Relaxed surfaces of MnAg3 (Imma)

Miller indices refer to the conventional cell with roughly a = 4.1 Å, b = 4.1 Å, c = 16.2 Å. A slab's termination, or an adsorbate's site, needn't be the most stable one. Unless it was free, the lattice is the bulk crystal's, which may come from another functional.

A (001) slab (24 Ag and 8 Mn atoms), relaxed in r2SCAN:
32
Lattice="4.0613 0 0 0 8.1742 0 0 0 28.5812" pbc="T T F"
Ag 1.015 0.025 7.217
Ag 3.046 2.068 7.226
Ag 1.015 4.112 7.217
Ag 3.046 6.155 7.226
Ag 3.046 0.024 9.224
Mn 1.015 2.069 9.205
Ag 3.046 4.111 9.224
Mn 1.015 6.156 9.205
Ag 1.015 0.022 11.204
Mn 3.046 2.068 11.224
Ag 1.015 4.109 11.204
Mn 3.046 6.156 11.224
Ag 3.046 0.017 13.25
Ag 1.015 2.06 13.248
Ag 3.046 4.104 13.25
Ag 1.015 6.147 13.248
Ag 1.015 0.007 15.334
Ag 3.046 2.05 15.331
Ag 1.015 4.094 15.334
Ag 3.046 6.137 15.331
Ag 1.015 2.045 17.377
Mn 3.046 4.085 17.357
Ag 1.015 6.132 17.377
Mn 3.046 8.172 17.357
Ag 3.046 2.043 19.357
Mn 1.015 4.085 19.376
Ag 3.046 6.13 19.357
Mn 1.015 8.172 19.376
Ag 1.015 2.041 21.364
Ag 3.046 4.085 21.355
Ag 1.015 6.128 21.364
Ag 3.046 8.172 21.355

A (114) slab (60 Ag and 20 Mn atoms), relaxed in r2SCAN:
80
Lattice="10.3954 0 0 3.2521 11.0553 0 0 0 23.8208" pbc="T T F"
Ag 0.62 0.605 7.215
Ag 3.407 1.282 7.229
Mn 6.189 1.982 7.241
Ag 8.99 2.675 7.196
Ag 1.433 3.355 7.209
Mn 4.213 4.064 7.247
Ag 6.969 4.722 7.217
Ag 9.801 5.449 7.214
Ag 2.247 6.132 7.215
Ag 5.033 6.809 7.229
Mn 7.815 7.509 7.241
Ag 10.616 8.203 7.196
Ag 3.059 8.883 7.209
Mn 5.839 9.592 7.247
Ag 8.595 10.25 7.217
Ag 11.427 10.977 7.214
Mn 1.837 1.751 9.543
Mn 5.418 5.205 9.542
Mn 3.463 7.279 9.543
Mn 7.044 10.732 9.542
Ag 6.58 0.354 9.568
Ag 9.428 1.039 9.567
Ag 4.598 2.441 9.577
Ag 7.404 3.118 9.571
Ag 10.246 3.807 9.573
Ag 2.654 4.507 9.591
Ag 8.206 5.882 9.568
Ag 11.054 6.566 9.567
Ag 6.225 7.968 9.577
Ag 9.03 8.646 9.571
Ag 11.872 9.334 9.573
Ag 4.28 10.035 9.591
Ag 2.184 0.136 11.909
Ag 4.981 0.818 11.901
Ag 7.833 1.492 11.92
Ag 10.63 2.175 11.912
Mn 2.998 2.889 11.907
Ag 5.796 3.59 11.903
Ag 8.645 4.248 11.918
Mn 11.442 4.949 11.914
Ag 3.811 5.663 11.909
Ag 6.607 6.346 11.901
Ag 9.46 7.02 11.92
Ag 12.256 7.702 11.912
Mn 4.624 8.416 11.907
Ag 7.422 9.117 11.903
Ag 10.271 9.776 11.918
Mn 13.068 10.477 11.914
Ag 1.392 3.331 14.23
Ag 4.195 4.031 14.248
Ag 9.842 5.397 14.244
Ag 3.018 8.858 14.23
Ag 5.821 9.559 14.248
Ag 11.468 10.925 14.244
Mn 0.582 0.559 14.278
Ag 3.387 1.272 14.254
Ag 6.235 1.956 14.253
Mn 9.023 2.633 14.279
Ag 7.037 4.72 14.25
Mn 2.208 6.087 14.278
Ag 5.013 6.799 14.254
Ag 7.861 7.483 14.253
Mn 10.649 8.161 14.279
Ag 8.663 10.248 14.25
Mn 6.625 0.329 16.579
Ag 9.407 1.029 16.591
Ag 1.799 1.706 16.605
Ag 4.64 2.389 16.606
Ag 7.471 3.116 16.604
Mn 10.227 3.774 16.574
Ag 2.612 4.483 16.612
Ag 5.451 5.163 16.624
Mn 8.252 5.856 16.579
Ag 11.033 6.556 16.591
Ag 3.425 7.233 16.605
Ag 6.266 7.916 16.606
Ag 9.097 8.643 16.604
Mn 11.854 9.302 16.574
Ag 4.238 10.011 16.612
Ag 7.077 10.69 16.624

A (010) slab (72 Ag and 24 Mn atoms), relaxed in r2SCAN:
96
Lattice="8.1742 0 0 -4.133 16.2572 0 0 0 24.5533" pbc="T T F"
Ag 2.043 0.981 7.241
Ag 6.13 0.981 7.241
Ag -0.006 3.003 7.231
Ag 4.081 3.003 7.231
Ag 2.027 5.126 7.231
Ag 6.114 5.126 7.231
Ag -0.022 7.147 7.241
Ag 4.065 7.147 7.241
Ag -0.03 11.18 7.211
Ag 4.057 11.18 7.211
Ag -2.083 13.205 7.211
Ag 2.004 13.205 7.211
Mn -2.068 9.163 7.271
Mn 2.02 9.163 7.271
Mn -0.045 15.223 7.271
Mn 4.042 15.223 7.271
Mn -0.004 0.994 9.221
Mn 4.083 0.994 9.221
Ag 2.036 3.032 9.215
Ag 6.123 3.032 9.215
Ag -0.016 5.097 9.215
Ag 4.072 5.097 9.215
Mn 2.024 7.134 9.221
Mn 6.111 7.134 9.221
Ag -0.024 9.14 9.226
Ag 4.063 9.14 9.226
Ag -2.074 11.164 9.241
Ag 2.014 11.164 9.241
Ag -0.039 13.221 9.241
Ag 4.048 13.221 9.241
Ag -2.089 15.246 9.226
Ag 1.999 15.246 9.226
Ag 2.042 0.989 11.251
Ag 6.129 0.989 11.251
Ag -0.007 3.022 11.254
Ag 4.081 3.022 11.254
Ag 2.027 5.107 11.254
Ag 6.114 5.107 11.254
Ag -0.021 7.14 11.251
Ag 4.066 7.14 11.251
Mn -2.067 9.126 11.26
Mn 2.02 9.126 11.26
Ag -0.03 11.153 11.271
Ag 4.057 11.153 11.271
Ag -2.083 13.233 11.271
Ag 2.004 13.233 11.271
Mn -0.045 15.26 11.26
Mn 4.042 15.26 11.26
Mn -0.001 0.997 13.293
Mn 4.087 0.997 13.293
Ag 2.037 3.024 13.282
Ag 6.124 3.024 13.282
Ag -0.016 5.105 13.282
Ag 4.071 5.105 13.282
Mn 2.021 7.132 13.293
Mn 6.108 7.132 13.293
Ag -0.024 9.117 13.302
Ag 4.063 9.117 13.302
Ag -2.073 11.15 13.3
Ag 2.014 11.15 13.3
Ag -0.039 13.235 13.3
Ag 4.048 13.235 13.3
Ag -2.088 15.269 13.302
Ag 1.999 15.269 13.302
Ag 2.043 1.011 15.328
Ag 6.13 1.011 15.328
Ag -0.007 3.036 15.313
Ag 4.08 3.036 15.313
Ag 2.028 5.093 15.313
Ag 6.115 5.093 15.313
Ag -0.022 7.118 15.328
Ag 4.065 7.118 15.328
Mn -2.07 9.123 15.332
Mn 2.017 9.123 15.332
Ag -0.03 11.161 15.339
Ag 4.057 11.161 15.339
Ag -2.082 13.225 15.339
Ag 2.005 13.225 15.339
Mn -0.042 15.263 15.332
Mn 4.045 15.263 15.332
Mn -0.001 1.034 17.282
Mn 4.086 1.034 17.282
Ag 2.037 3.052 17.343
Ag 6.124 3.052 17.343
Ag -0.016 5.077 17.343
Ag 4.071 5.077 17.343
Mn 2.022 7.094 17.282
Mn 6.109 7.094 17.282
Ag -0.024 9.11 17.313
Ag 4.063 9.11 17.313
Ag -2.073 11.132 17.323
Ag 2.014 11.132 17.323
Ag -0.04 13.254 17.323
Ag 4.047 13.254 17.323
Ag -2.089 15.276 17.313
Ag 1.998 15.276 17.313

A (112) slab (48 Ag and 16 Mn atoms), relaxed in r2SCAN:
64
Lattice="10.3954 0 0 -3.97 9.566 0 0 0 24.5915" pbc="T T F"
Ag 5.079 0.936 7.284
Ag 6.68 3.296 7.302
Ag -2.104 5.719 7.284
Ag -0.502 8.079 7.302
Mn 7.824 0.809 7.935
Ag -0.927 3.22 7.903
Mn 0.641 5.592 7.935
Ag 2.286 8.003 7.903
Ag 0.178 0.727 8.558
Mn 1.793 3.084 8.579
Ag 3.391 5.51 8.558
Mn 5.006 7.867 8.579
Ag 2.956 0.606 9.18
Ag 4.546 3.009 9.161
Ag 6.168 5.389 9.18
Ag -2.637 7.792 9.161
Ag 5.8 0.455 9.964
Ag 7.417 2.843 9.969
Ag -1.383 5.238 9.964
Ag 0.235 7.626 9.969
Ag 8.612 0.305 10.621
Mn -0.176 2.699 10.586
Ag 1.429 5.088 10.621
Mn 3.037 7.482 10.586
Mn 0.984 0.196 11.241
Mn 4.197 4.979 11.241
Ag 2.589 2.598 11.285
Ag 5.801 7.381 11.285
Ag 3.768 0.089 11.948
Ag 5.368 2.479 11.946
Ag 6.98 4.872 11.948
Ag -1.815 7.262 11.946
Ag 8.24 2.304 12.645
Ag -0.555 4.694 12.643
Ag 1.057 7.087 12.645
Ag 2.658 9.477 12.643
Ag 0.624 2.185 13.306
Ag 3.837 6.968 13.306
Mn 2.228 4.587 13.35
Mn 5.441 9.37 13.35
Mn 3.388 2.084 14.005
Ag 4.996 4.478 13.97
Mn 6.601 6.867 14.005
Ag -2.187 9.261 13.97
Ag 6.191 1.94 14.622
Ag 7.808 4.328 14.627
Ag -0.992 6.723 14.622
Ag 0.625 9.111 14.627
Ag 9.062 1.774 15.43
Ag 0.257 4.177 15.412
Ag 1.88 6.557 15.43
Ag 3.47 8.96 15.412
Mn 1.42 1.699 16.013
Ag 3.035 4.056 16.034
Mn 4.633 6.482 16.013
Ag 6.248 8.839 16.034
Ag 4.139 1.563 16.689
Mn 5.784 3.974 16.656
Ag 7.352 6.346 16.689
Mn -1.399 8.757 16.656
Ag 6.928 1.487 17.29
Ag 8.53 3.847 17.308
Ag -0.255 6.27 17.29
Ag 1.347 8.63 17.308
